Relaxed structures: P63/mmc C(0001) on I41/amd TiO2(101)

15 cells of C(0001) on 4 of TiO2(101), with [11-20] along [010]; the film is strained by +2.8% and −3.7% in the plane and +0.0% along its normal. The learned potential PET-MAD placed the film on the substrate, for up to three pairs of terminations. DFT then relaxed up to 6 Å on each side of the interface, with the rest of the substrate held and the rest of the film rigid, and the same atoms of each slab alone.

The interface (C120O96Ti48), relaxed in r2SCAN+rVV10:
264
Lattice="7.5706 0 0 -3.7853 10.2416 0 0 0 48" pbc="T T F"
O -0.004 0.949 7.308
O 3.781 0.949 7.308
O -1.897 6.07 7.308
O 1.888 6.07 7.308
O 1.89 3.062 7.941
O 5.676 3.062 7.941
O -0.002 8.183 7.941
O 3.783 8.183 7.941
Ti -0.004 2.561 8.163
Ti 3.782 2.561 8.163
Ti -1.896 7.681 8.163
Ti 1.889 7.681 8.163
O -0.003 4.516 8.713
O 3.782 4.516 8.713
Ti 1.884 4.893 8.731
Ti 5.669 4.893 8.731
O -1.896 9.636 8.713
O 1.89 9.636 8.713
Ti -0.009 10.013 8.731
Ti 3.777 10.013 8.731
O -0.002 1.625 9.672
O 3.784 1.625 9.672
O -1.895 6.746 9.672
O 1.891 6.746 9.672
O 1.891 4.502 10.77
O 5.677 4.502 10.77
O -0.001 9.622 10.77
O 3.784 9.622 10.77
Ti 0.004 1.137 11.567
Ti 3.79 1.137 11.567
Ti -1.889 6.258 11.567
Ti 1.897 6.258 11.567
O 1.893 1.54 11.693
O 5.678 1.54 11.693
O 0 6.661 11.693
O 3.785 6.661 11.693
O 0 3.019 12.248
O 3.785 3.019 12.248
O -1.893 8.139 12.248
O 1.893 8.139 12.248
Ti 1.893 3.386 12.394
Ti 5.678 3.386 12.394
Ti 0 8.506 12.394
Ti 3.785 8.506 12.394
O 0 0.108 13.127
O 3.785 0.108 13.127
O -1.893 5.229 13.127
O 1.893 5.229 13.127
O 1.893 3.053 14.299
O 5.678 3.053 14.299
O 0 8.174 14.299
O 3.785 8.174 14.299
Ti 1.893 4.897 15.032
Ti 5.678 4.897 15.032
Ti 0 10.018 15.032
Ti 3.785 10.018 15.032
O 1.893 0.143 15.178
O 5.678 0.143 15.178
O 0 5.264 15.178
O 3.785 5.264 15.178
O 0 1.62 15.765
O 3.785 1.62 15.765
O -1.893 6.74 15.765
O 1.893 6.74 15.765
Ti 1.893 1.986 15.911
Ti 5.678 1.986 15.911
Ti 0 7.107 15.911
Ti 3.785 7.107 15.911
O 1.893 3.83 16.645
O 5.678 3.83 16.645
O 0 8.951 16.645
O 3.785 8.951 16.645
O 1.893 1.654 17.816
O 5.678 1.654 17.816
O 0 6.775 17.816
O 3.785 6.775 17.816
Ti 1.893 3.498 18.549
Ti 5.678 3.498 18.549
Ti 0 8.618 18.549
Ti 3.785 8.618 18.549
O 0 3.865 18.695
O 3.785 3.865 18.695
O -1.893 8.985 18.695
O 1.893 8.985 18.695
O 0 0.221 19.283
O 3.785 0.221 19.283
O -1.893 5.341 19.283
O 1.893 5.341 19.283
Ti 1.893 0.588 19.429
Ti 5.678 0.588 19.429
Ti 0 5.708 19.429
Ti 3.785 5.708 19.429
O 1.893 2.431 20.162
O 5.678 2.431 20.162
O 0 7.552 20.162
O 3.785 7.552 20.162
O 1.893 0.255 21.333
O 5.678 0.255 21.333
O 0 5.376 21.333
O 3.785 5.376 21.333
Ti 1.893 2.099 22.067
Ti 5.678 2.099 22.067
Ti 0 7.219 22.067
Ti 3.785 7.219 22.067
O 0 2.455 22.195
O 3.785 2.454 22.196
O -1.892 7.575 22.196
O 1.893 7.575 22.196
O 1.893 3.937 22.781
O 5.678 3.937 22.78
O 0 9.057 22.784
O 3.786 9.057 22.782
Ti 0 4.344 22.899
Ti 3.785 4.345 22.901
Ti -1.893 9.466 22.904
Ti 1.893 9.466 22.903
O 1.892 0.982 23.695
O 5.679 0.983 23.695
O 0 6.102 23.696
O 3.786 6.103 23.696
O -0.001 3.858 24.798
O 3.786 3.861 24.802
O -1.895 8.979 24.807
O 1.895 8.98 24.804
Ti 1.894 0.616 25.722
Ti 5.677 0.619 25.72
Ti 0 5.737 25.718
Ti 3.785 5.739 25.722
O 0 0.991 25.756
O 3.785 0.995 25.75
O -1.893 6.112 25.762
O 1.893 6.114 25.76
Ti 0.001 2.946 26.324
Ti 3.785 2.948 26.328
Ti -1.891 8.07 26.339
Ti 1.891 8.071 26.334
O 1.893 2.434 26.538
O 5.678 2.436 26.538
O 0 7.556 26.524
O 3.785 7.559 26.53
O 0.005 4.559 27.151
O 3.781 4.562 27.155
O -1.884 9.692 27.159
O 1.884 9.692 27.154
C -1.499 6.291 29.836
C 1.024 6.294 29.835
C 3.546 6.292 29.845
C -1.502 7.681 29.809
C 1.027 7.682 29.819
C 3.547 7.679 29.826
C -0.235 5.624 29.917
C 2.285 5.622 29.902
C 4.81 5.623 29.913
C -0.239 8.35 29.868
C -2.764 8.352 29.88
C 2.287 8.352 29.896
C 2.288 4.25 30.1
C -0.238 4.251 30.115
C 4.812 4.251 30.11
C -2.76 9.724 30.081
C -0.235 9.722 30.067
C 2.287 9.725 30.087
C 2.287 0.145 30.167
C 4.81 0.145 30.174
C 7.333 0.145 30.181
C 1.026 3.586 30.204
C 3.551 3.583 30.194
C 6.073 3.584 30.204
C -0.234 1.529 30.297
C 2.287 1.527 30.292
C 4.814 1.528 30.291
C 1.026 2.201 30.301
C 3.549 2.198 30.297
C 6.074 2.2 30.301
C -0.209 6.019 33.324
C 2.315 6.016 33.323
C 4.84 6.02 33.321
C -2.737 7.404 33.298
C -0.212 7.404 33.293
C 2.312 7.401 33.295
C -1.476 8.072 33.333
C 1.05 8.073 33.328
C 3.571 8.074 33.328
C -1.469 5.349 33.376
C 1.053 5.349 33.383
C 3.58 5.351 33.374
C 1.053 3.972 33.527
C 3.576 3.974 33.529
C 6.101 3.972 33.523
C -1.478 9.451 33.464
C 1.045 9.45 33.467
C 3.572 9.452 33.462
C -2.739 10.118 33.541
C -0.217 10.116 33.538
C 2.307 10.113 33.54
C 1.049 1.257 33.649
C 3.575 1.255 33.64
C 6.096 1.252 33.645
C -0.207 3.305 33.588
C 2.316 3.307 33.591
C 4.839 3.308 33.598
C -0.215 1.922 33.658
C 2.312 1.923 33.652
C 4.836 1.924 33.659
C 2.278 0.51 36.865
C 4.802 0.51 36.865
C 7.325 0.51 36.865
C -0.245 1.889 36.865
C 2.278 1.889 36.865
C 4.802 1.889 36.865
C 1.016 2.559 36.865
C 3.54 2.559 36.865
C 6.063 2.559 36.865
C 1.016 3.938 36.865
C 3.54 3.938 36.865
C 6.064 3.938 36.865
C -0.246 4.607 36.865
C 2.278 4.607 36.865
C 4.801 4.607 36.865
C -0.245 5.986 36.865
C 2.278 5.986 36.865
C 4.802 5.986 36.865
C -1.507 6.655 36.865
C 1.016 6.655 36.865
C 3.54 6.655 36.865
C -1.507 8.034 36.865
C 1.016 8.034 36.865
C 3.54 8.034 36.865
C -2.769 8.704 36.865
C -0.246 8.704 36.865
C 2.278 8.704 36.865
C -2.769 10.083 36.865
C -0.245 10.083 36.865
C 2.278 10.083 36.865
C 1 1.359 40.414
C 3.524 1.359 40.414
C 6.047 1.359 40.414
C -0.262 2.028 40.414
C 2.262 2.028 40.414
C 4.785 2.028 40.414
C -0.262 3.407 40.414
C 2.262 3.407 40.414
C 4.786 3.407 40.414
C 1 4.076 40.414
C 3.524 4.076 40.414
C 6.047 4.076 40.414
C -1.523 5.455 40.414
C 1 5.455 40.414
C 3.524 5.455 40.414
C -0.262 6.124 40.414
C 2.262 6.124 40.414
C 4.785 6.124 40.414
C -0.261 7.504 40.414
C 2.262 7.504 40.414
C 4.786 7.504 40.414
C -1.523 8.173 40.414
C 1 8.173 40.414
C 3.524 8.173 40.414
C -1.523 9.552 40.414
C 1 9.552 40.414
C 3.524 9.552 40.414
C -2.785 10.221 40.414
C -0.262 10.221 40.414
C 2.262 10.221 40.414

The strained slab of P63/mmc C(0001) alone (C120), relaxed in r2SCAN+rVV10:
120
Lattice="7.5706 0 0 -3.7853 10.2416 0 0 0 24" pbc="T T F"
C -0.237 1.606 6.732
C 2.286 1.608 6.733
C 4.809 1.607 6.732
C 2.286 0.22 6.767
C 4.809 0.22 6.772
C 7.331 0.217 6.767
C 1.023 2.283 6.79
C 3.547 2.28 6.784
C 6.07 2.278 6.788
C 2.285 9.789 6.846
C -2.761 9.792 6.851
C -0.236 9.793 6.854
C 6.073 3.65 6.997
C 1.024 3.657 6.996
C 3.55 3.652 6.998
C -0.24 4.317 7.113
C 2.287 4.314 7.113
C 4.811 4.314 7.113
C -2.764 8.42 7.076
C -0.238 8.424 7.085
C 2.285 8.421 7.08
C -1.499 7.757 7.187
C 1.024 7.757 7.187
C 3.546 7.752 7.187
C -0.233 5.697 7.274
C 2.287 5.693 7.281
C 4.814 5.694 7.277
C -1.496 6.37 7.293
C 1.027 6.371 7.293
C 3.549 6.364 7.294
C 1.057 1.255 10.222
C 3.581 1.255 10.216
C 6.103 1.256 10.215
C -0.205 1.925 10.247
C 2.318 1.924 10.243
C 4.841 1.925 10.248
C 1.06 9.447 10.347
C 3.583 9.441 10.347
C -2.729 10.112 10.273
C -0.205 10.111 10.272
C 2.322 10.113 10.27
C -0.21 3.302 10.4
C 2.315 3.302 10.397
C 4.84 3.302 10.401
C -1.467 9.444 10.352
C 1.051 3.965 10.489
C 3.577 3.966 10.494
C 6.1 3.969 10.493
C -1.465 8.068 10.524
C 1.057 8.071 10.529
C 3.581 8.068 10.527
C -1.468 5.347 10.633
C 1.055 5.344 10.635
C 3.579 5.346 10.636
C -2.726 7.401 10.601
C -0.203 7.401 10.602
C 2.319 7.4 10.601
C -0.207 6.016 10.66
C 2.315 6.014 10.661
C 4.84 6.016 10.662
C 2.326 0.364 13.909
C 4.849 0.364 13.909
C 7.373 0.364 13.909
C -0.198 1.743 13.909
C 2.326 1.743 13.909
C 4.849 1.743 13.909
C 1.064 2.412 13.909
C 3.588 2.412 13.909
C 6.111 2.412 13.909
C 1.064 3.791 13.909
C 3.588 3.791 13.909
C 6.111 3.791 13.909
C -0.198 4.46 13.909
C 2.326 4.46 13.909
C 4.849 4.46 13.909
C -0.198 5.84 13.909
C 2.326 5.84 13.909
C 4.849 5.84 13.909
C -1.46 6.509 13.909
C 1.064 6.509 13.909
C 3.587 6.509 13.909
C -1.459 7.888 13.909
C 1.064 7.888 13.909
C 3.588 7.888 13.909
C -2.721 8.557 13.909
C -0.198 8.557 13.909
C 2.326 8.557 13.909
C -2.721 9.936 13.909
C -0.198 9.936 13.909
C 2.326 9.936 13.909
C 1.048 1.212 17.458
C 3.572 1.212 17.458
C 6.095 1.212 17.458
C -0.214 1.881 17.458
C 2.31 1.881 17.458
C 4.833 1.881 17.458
C -0.214 3.261 17.458
C 2.31 3.261 17.458
C 4.833 3.261 17.458
C 1.048 3.929 17.458
C 3.571 3.929 17.458
C 6.095 3.929 17.458
C -1.475 5.309 17.458
C 1.048 5.309 17.458
C 3.572 5.309 17.458
C -0.214 5.978 17.458
C 2.31 5.978 17.458
C 4.833 5.978 17.458
C -0.214 7.357 17.458
C 2.31 7.357 17.458
C 4.833 7.357 17.458
C -1.476 8.026 17.458
C 1.048 8.026 17.458
C 3.571 8.026 17.458
C -1.475 9.405 17.458
C 1.048 9.405 17.458
C 3.572 9.405 17.458
C -2.737 10.074 17.458
C -0.214 10.074 17.458
C 2.31 10.074 17.458
